Relaxed surfaces of CsSrAsSe4 (P212121)

Miller indices refer to the conventional cell with roughly a = 12.9 Å, b = 7.0 Å, c = 9.6 Å. A slab's termination, or an adsorbate's site, needn't be the most stable one. Unless it was free, the lattice is the bulk crystal's, which may come from another functional.

A (101) slab (8 As, 8 Cs, 32 Se and 8 Sr atoms), relaxed in r2SCAN+rVV10 with the first 28 atoms held:
56
Lattice="7.084 0 0 0 16.278 0 0 0 31.7747" pbc="T T F"
Se 1.986 5.84 12.535
Se 0.117 2.43 12.788
As 5.289 1.127 12.913
Se 3.472 2.565 12.921
Se 1.556 14.262 12.928
Sr 5.251 5.325 13.136
Sr 5.375 13.529 13.226
Se 1.75 9.298 13.862
As 1.795 7.071 14.495
Cs 5.28 9.68 14.476
Se 5.334 16.1 14.826
Cs 1.804 0.284 15.382
Se 6.967 6.54 15.692
Se 3.612 6.624 15.863
Se 0.07 12.861 15.912
Se 3.425 12.945 16.083
Cs 5.346 2.923 16.393
Se 1.792 3.385 16.949
Cs 1.738 9.805 17.299
As 5.337 12.414 17.279
Se 5.292 10.187 17.913
Sr 1.833 5.956 18.549
Sr 1.709 14.16 18.639
Se 5.098 5.223 18.847
Se 7.014 0.642 18.854
As 1.747 2.08 18.862
Se 3.659 0.777 18.987
Se 5.528 13.645 19.24
Cs 4.947 11.039 8.198
Se 7.022 7.817 8.263
Se 3.261 7.77 8.582
Cs 1.648 4.699 9.174
Se 2.071 14.149 9.18
As 5.247 7.092 9.545
Se 5.232 4.813 9.99
Sr 1.49 8.759 10.934
Se 6.922 11.606 11.085
As 1.783 12.861 11.074
Se 5.092 15.951 11.091
Sr 1.98 0.317 11.158
Se 3.533 11.391 11.464
Se 5.488 8.105 11.628
Se 1.946 11.38 20.146
Se 7.075 8.094 20.311
Sr 5.522 2.89 20.617
Se 1.55 3.534 20.684
As 5.325 6.624 20.701
Se 3.381 7.879 20.69
Sr 5.032 10.726 20.841
Se 1.69 14.672 21.785
As 1.705 12.393 22.23
Se 5.613 5.336 22.594
Cs 5.19 14.786 22.601
Se 6.803 11.715 23.192
Se 3.48 11.667 23.512
Cs 1.405 8.446 23.577

A (101) slab (8 As, 8 Cs, 32 Se and 8 Sr atoms), relaxed in r2SCAN+rVV10 with the first 27 atoms held:
56
Lattice="7.084 0 0 0 16.278 0 0 0 31.653" pbc="T T F"
Se 1.986 5.84 12.584
Se 0.117 2.43 12.837
As 5.289 1.127 12.962
Se 3.472 2.565 12.97
Se 1.556 14.262 12.977
Sr 5.251 5.325 13.185
Sr 5.375 13.529 13.275
Se 1.75 9.298 13.911
As 1.795 7.071 14.544
Cs 5.28 9.68 14.525
Se 5.334 16.1 14.875
Cs 1.804 0.284 15.431
Se 6.967 6.54 15.741
Se 3.612 6.624 15.912
Se 0.07 12.861 15.961
Se 3.425 12.945 16.132
Cs 5.346 2.923 16.442
Se 1.792 3.385 16.998
Cs 1.738 9.805 17.348
As 5.337 12.414 17.329
Se 5.292 10.187 17.962
Sr 1.833 5.956 18.598
Sr 1.709 14.16 18.688
Se 7.014 0.642 18.903
As 1.747 2.08 18.911
Se 5.098 5.223 18.896
Se 3.659 0.777 19.036
Cs 5.528 10.903 8.147
Se 3.621 7.749 8.341
Se 2.662 15.283 8.51
Se 0.318 7.724 8.609
Cs 1.886 4.594 9.19
Se 0.911 13.941 9.208
As 5.429 7.056 9.597
Se 5.418 4.792 10.073
Sr 2.109 8.694 10.987
Sr 1.936 0.363 11.137
Se 3.674 11.737 11.149
As 1.603 12.748 11.211
Se 5.088 15.953 11.159
Se 6.998 11.192 11.45
Se 5.273 8.126 11.664
Se 5.636 13.612 19.305
Se 1.948 11.405 20.504
Se 3.677 8.256 20.568
Sr 5.51 2.873 20.674
Se 1.563 3.538 20.727
Se 0.26 7.714 20.658
As 5.293 6.598 20.784
Sr 5.946 10.67 20.773
Se 1.134 14.786 21.743
As 1.552 12.618 22.575
Cs 4.708 14.683 22.553
Se 5.139 5.274 22.659
Se 6.586 11.735 23.504
Cs 1.958 8.89 23.566

A (100) slab (4 As, 4 Cs, 16 Se and 4 Sr atoms), relaxed in r2SCAN+rVV10 with the first 14 atoms held:
28
Lattice="7.084 0 0 0 9.5195 0 0 0 28.012" pbc="T T F"
Se 5.334 0.477 11.529
Cs 1.804 1.198 11.48
Se 1.556 7.382 11.91
As 1.747 5.071 12.058
Sr 5.375 7.195 12.679
Se 7.014 4.223 13.22
Se 3.659 4.411 13.188
Se 0.07 8.983 14.792
Se 3.425 9.171 14.824
Sr 1.709 2.435 15.333
As 5.337 0.311 15.954
Se 5.528 2.622 16.102
Se 1.75 5.236 16.483
Cs 5.28 5.958 16.532
Se 3.534 0.41 8.189
Se 0.236 0.174 8.353
Sr 2.039 7.3 8.927
As 5.34 9.139 9.365
Cs 5.37 3.401 9.649
Se 5.109 6.81 9.559
Se 1.803 4.328 9.834
Se 5.281 9.088 18.178
Cs 1.714 8.161 18.363
Se 1.974 2.05 18.453
As 1.744 4.379 18.647
Sr 5.045 2.541 19.085
Se 6.848 4.934 19.659
Se 3.55 5.17 19.823

A (011) slab (8 As, 8 Cs, 32 Se and 8 Sr atoms), relaxed in r2SCAN+rVV10 with the first 20 atoms held:
56
Lattice="11.8661 0 0 0 13.2042 0 0 0 26.3684" pbc="T T F"
Se 7.165 10.689 11.5
Se 1.355 9.085 11.649
Sr 10.596 1.974 11.681
Se 4.993 7.807 11.736
Sr 4.589 4.628 11.78
Se 2.092 2.515 12.14
Se 7.847 4.119 12.065
Se 10.67 11.999 12.08
Cs 5.638 0.775 12.442
Cs 11.532 5.827 12.495
Cs 7.521 7.377 13.926
Cs 1.628 12.429 13.873
Se 11.067 9.117 14.228
Se 2.49 5.397 14.288
Se 5.312 10.721 14.303
Se 8.166 1.205 14.633
Sr 8.57 11.23 14.588
Se 11.805 2.483 14.72
Sr 2.563 8.576 14.688
Se 5.995 4.087 14.869
Cs 5.649 12.753 8.04
Cs 11.592 7.091 8.056
Se 3.558 9.235 8.488
Se 9.594 10.582 8.582
Se 6.541 5.375 8.758
Se 0.523 1.207 8.997
Se 4.298 2.621 9.238
Se 10.257 4.004 9.269
Sr 6.658 8.444 9.319
Sr 0.636 11.352 9.618
Se 8.403 0.751 9.882
Se 2.418 5.871 9.935
As 2.544 1.417 10.145
As 8.434 5.183 10.086
As 3.055 8.017 10.422
As 8.926 11.806 10.474
Se 9.124 7.369 10.576
Se 3.24 12.424 10.567
Se 4.035 0.767 15.792
Se 9.919 5.822 15.801
As 10.104 1.415 15.946
As 4.234 5.204 15.894
As 10.615 8.019 16.223
As 4.725 11.785 16.283
Se 10.742 12.473 16.433
Se 4.757 7.353 16.487
Sr 0.658 4.75 16.75
Sr 6.501 1.842 17.05
Se 8.861 9.223 17.131
Se 2.903 10.606 17.099
Se 0.77 7.809 17.372
Se 6.618 11.977 17.61
Se 3.566 3.98 17.786
Se 9.602 2.633 17.88
Cs 1.567 0.488 18.312
Cs 7.511 6.151 18.329

A (010) slab (8 As, 8 Cs, 32 Se and 8 Sr atoms), relaxed in r2SCAN+rVV10 with the first 24 atoms held:
56
Lattice="9.5195 0 0 0 13.2042 0 0 0 30.7812" pbc="T T F"
Se 6.897 5.397 13.405
Se 9.043 0.824 13.598
Sr 2.324 1.974 13.558
As 9.208 5.249 13.596
Se 0.477 7.426 13.641
As 0.311 11.852 13.643
Cs 5.958 12.429 13.587
Cs 3.562 5.827 13.653
Sr 7.195 8.576 13.682
Se 2.622 11.999 13.834
Se 5.108 2.483 15.274
Se 4.223 9.117 15.32
Se 0.349 4.119 15.507
Se 8.983 10.689 15.461
Se 7.382 7.807 16.947
Cs 8.321 0.775 17.129
As 5.071 7.955 17.138
Sr 2.435 11.23 17.1
Se 5.236 12.38 17.14
As 4.448 1.353 17.185
Sr 7.084 4.628 17.224
Se 4.283 5.778 17.183
Cs 1.198 7.377 17.195
Se 2.137 1.205 17.376
Se 5.6 2.57 8.373
Se 3.7 9.253 8.485
Cs 8.548 0.817 9.91
Se 7.118 7.81 9.928
Cs 0.916 7.417 9.977
Se 5.514 12.39 10.028
As 4.71 1.349 10.102
Se 3.962 5.834 10.07
As 4.802 7.989 10.056
Se 2.38 1.152 10.314
Sr 6.695 4.687 10.414
Sr 2.828 11.234 10.731
Se 0.479 4.102 11.716
Se 9.206 10.72 11.697
Se 5.319 2.437 12.074
Se 4.417 8.978 12.152
Se 9.177 10.828 18.629
Se 0.56 4.165 18.707
Se 5.239 2.5 19.065
Se 4.447 9.086 19.085
Sr 7.588 8.572 20.051
Sr 1.935 1.915 20.367
Se 7.14 5.45 20.467
Se 8.722 0.768 20.711
As 9.47 5.253 20.68
As 0.042 11.817 20.725
Se 0.754 7.417 20.753
Cs 5.676 12.389 20.804
Cs 3.788 5.785 20.872
Se 2.358 11.997 20.853
Se 8.46 10.553 22.297
Se 0.84 4.032 22.408
